Relaxed point defects in InGa3N4 (P63mc)

Each is one defect in a periodic cell, named by the atoms that it adds and removes. Nearby atoms may have rearranged, and its site needn't be the most stable one. Unless it was free, the lattice is the bulk crystal's, which may come from another functional.

One interstitial In atom (Ga36In13N48, charge +1), loosely relaxed in r2SCAN:
97
Lattice="0 0 -10.6337 0 -11.3394 0 -9.8202 -5.6697 0" pbc="T T T"
Ga -6.513 -13.205 -10.603
Ga -8.129 -10.403 -10.595
In 0 -7.577 -10.6
Ga -3.307 -7.536 -10.603
Ga -1.692 -4.734 -10.594
Ga 0 -1.804 -10.586
N -6.533 -13.127 -8.666
N -4.988 -10.457 -8.697
N -1.567 -10.486 -8.716
N -8.067 -10.44 -8.652
N -3.288 -7.458 -8.666
N -8.253 -4.817 -8.715
N -4.834 -4.786 -8.697
N -1.754 -4.771 -8.652
N 0 -1.768 -8.656
N -3.285 -13.222 -8.485
N -6.535 -7.552 -8.485
N 0 -7.596 -8.406
Ga 0 -9.6 -8.076
Ga -8.125 -12.262 -8.001
Ga -4.941 -12.259 -7.975
Ga -6.496 -9.46 -8.034
In -3.264 -9.458 -7.975
Ga -8.2 -6.616 -7.972
Ga -4.879 -6.588 -7.975
Ga -1.696 -6.593 -8.002
In -6.557 -3.787 -7.972
Ga -3.325 -3.79 -8.034
In -0.001 -3.775 -7.999
Ga -1.62 -0.946 -7.972
N -0.001 -9.804 -6.126
N -6.391 -9.489 -6.085
N -3.43 -3.819 -6.085
N -8.091 -12.213 -6.014
N -5.031 -12.208 -6.023
N -8.258 -6.612 -6.022
N -4.789 -6.537 -6.023
N -1.729 -6.544 -6.014
N -1.562 -0.942 -6.022
N -6.592 -15.117 -5.805
N -3.23 -9.448 -5.807
N 0 -3.801 -5.806
In 0.001 -7.858 -5.669
Ga -7.908 -10.301 -5.467
Ga -1.914 -4.633 -5.465
Ga -6.543 -13.194 -5.298
In -3.316 -13.194 -5.297
Ga -1.63 -10.487 -5.312
Ga -4.875 -10.41 -5.31
In -6.504 -7.524 -5.297
Ga -3.279 -7.525 -5.299
Ga -8.193 -4.817 -5.312
Ga -4.947 -4.74 -5.309
Ga 0 -1.855 -5.315
In 0.001 -5.705 -4.316
N -8.277 -16.115 -3.373
N -6.512 -13.123 -3.351
N -8.098 -10.43 -3.354
N -5.016 -10.446 -3.369
N -1.544 -10.446 -3.374
N -3.308 -7.453 -3.352
N -4.805 -4.775 -3.368
N -1.723 -4.762 -3.355
N 0 -1.734 -3.374
N -3.269 -13.222 -3.143
N -6.551 -7.551 -3.143
N -0.001 -7.544 -3.135
Ga -1.61 -12.245 -2.653
In -3.277 -9.46 -2.653
Ga 0 -9.509 -2.658
Ga -8.21 -6.576 -2.654
In -6.544 -3.79 -2.651
Ga -4.923 -12.253 -2.643
Ga -6.515 -9.456 -2.632
Ga -4.897 -6.583 -2.643
Ga -3.305 -3.787 -2.632
Ga -8.023 -12.315 -2.52
Ga -1.797 -6.645 -2.52
In 0 -3.601 -2.47
N -5.006 -12.224 -0.707
N -6.546 -9.558 -0.697
N 0 -9.561 -0.708
N -8.285 -6.56 -0.714
N -4.814 -6.554 -0.707
N -3.275 -3.888 -0.697
N -1.536 -0.891 -0.715
N -8.074 -12.231 -0.626
N -1.746 -6.562 -0.626
N -6.544 -15.115 -0.498
N -3.277 -9.445 -0.5
N -0.001 -3.768 -0.386
In -3.272 -13.216 -0.006
Ga -4.933 -10.415 -0.002
Ga -1.618 -10.416 -0.021
In -6.549 -7.546 -0.006
Ga -8.203 -4.747 -0.021
Ga -4.887 -4.746 -0.002
